Relaxed structures: Fm-3m CoSi2(111) on P63/mmc Hf2S(0001)

3 cells of CoSi2(111) on 4 of Hf2S(0001), with [11-2] along [11-20]; the film is strained by +3.5% and +3.5% in the plane and −2.0% along its normal. The learned potential PET-MAD placed the film on the substrate, for up to three pairs of terminations. DFT then relaxed up to 6 Å on each side of the interface, with the rest of the substrate held and the rest of the film rigid, and the same atoms of each slab alone.

The interface (12 Co, 16 Hf, 8 S and 24 Si atoms), relaxed in r2SCAN+rVV10:
60
Lattice="6.7315 0 0 -3.3657 5.8296 0 0 0 35.84" pbc="T T F"
S 1.681 2.911 6.926
S 5.047 2.911 6.926
S -0.002 5.826 6.926
S 3.364 5.826 6.926
Hf 0.001 1.941 8.461
Hf 3.367 1.941 8.461
Hf -1.682 4.855 8.461
Hf 1.684 4.855 8.461
Hf 1.683 0.971 10.87
Hf 5.048 0.971 10.87
Hf 0 3.886 10.87
Hf 3.366 3.886 10.87
S -1.672 2.895 12.624
S 1.695 2.929 12.624
S -3.364 5.829 12.624
S -0.019 5.827 12.625
Hf 5.013 0.909 14.374
Hf 1.652 1.03 14.375
Hf 0.003 3.88 14.378
Hf 3.436 3.885 14.371
Hf -0.211 1.931 16.752
Hf 3.373 1.955 16.761
Hf 1.797 4.655 16.753
Hf -1.561 5.04 16.752
Si 4.4 0.154 18.804
Si 1.312 1.956 18.807
Si 4.415 3.721 18.809
Co 0.011 0.001 19.184
Co 0.01 3.89 19.235
Co 3.374 1.94 19.603
Si -1.045 1.939 20.107
Si 2.227 3.947 20.107
Si -1.151 5.774 20.102
Si 0.02 0.01 21.589
Si 0.018 3.898 21.606
Si 3.388 1.958 21.819
Co -1.076 1.948 22.375
Co 2.254 3.921 22.375
Co -1.119 5.822 22.372
Si 4.501 0.006 23.077
Si 1.141 1.951 23.075
Si -2.223 3.893 23.076
Si 5.612 1.924 24.674
Si 2.247 3.868 24.674
Si -1.119 5.811 24.674
Co 1.121 1.923 25.373
Co 4.487 3.866 25.373
Co 1.121 5.809 25.373
Si 3.367 1.924 26.09
Si 0.002 3.867 26.09
Si 3.367 5.811 26.09
Si 1.126 1.927 27.683
Si 4.492 3.87 27.683
Si 1.126 5.813 27.683
Co 3.37 1.925 28.37
Co 0.004 3.868 28.37
Co 3.37 5.812 28.37
Si 5.612 1.929 28.952
Si 2.246 3.872 28.952
Si -1.12 5.815 28.952

The strained slab of Fm-3m CoSi2(111) alone (12 Co and 24 Si atoms), relaxed in r2SCAN+rVV10:
36
Lattice="6.7315 0 0 -3.3657 5.8296 0 0 0 24" pbc="T T F"
Si 4.53 0.014 6.976
Si 1.164 1.958 6.976
Si -2.202 3.901 6.976
Co 0.043 0.016 7.545
Co 3.409 1.959 7.545
Co 0.043 3.902 7.545
Si 2.285 0.013 8.203
Si -1.081 1.956 8.203
Si 2.285 3.9 8.203
Si 0.05 0.029 9.807
Si 3.416 1.972 9.807
Si 0.05 3.916 9.807
Co 2.296 0.032 10.51
Co -1.07 1.975 10.51
Co 2.296 3.918 10.51
Si 4.54 0.033 11.178
Si 1.174 1.976 11.178
Si -2.191 3.919 11.178
Si 2.274 0 12.793
Si -1.092 1.943 12.793
Si 2.274 3.886 12.793
Co 1.148 1.941 13.493
Co -2.218 3.885 13.493
Co 1.148 5.828 13.493
Si 0.029 0 14.209
Si 3.395 1.943 14.209
Si 0.029 3.886 14.209
Si 4.519 0.002 15.803
Si 1.153 1.946 15.803
Si -2.212 3.889 15.803
Co 0.031 0.001 16.489
Co 3.397 1.944 16.489
Co 0.031 3.887 16.489
Si 2.273 0.004 17.072
Si -1.093 1.947 17.072
Si 2.273 3.89 17.072
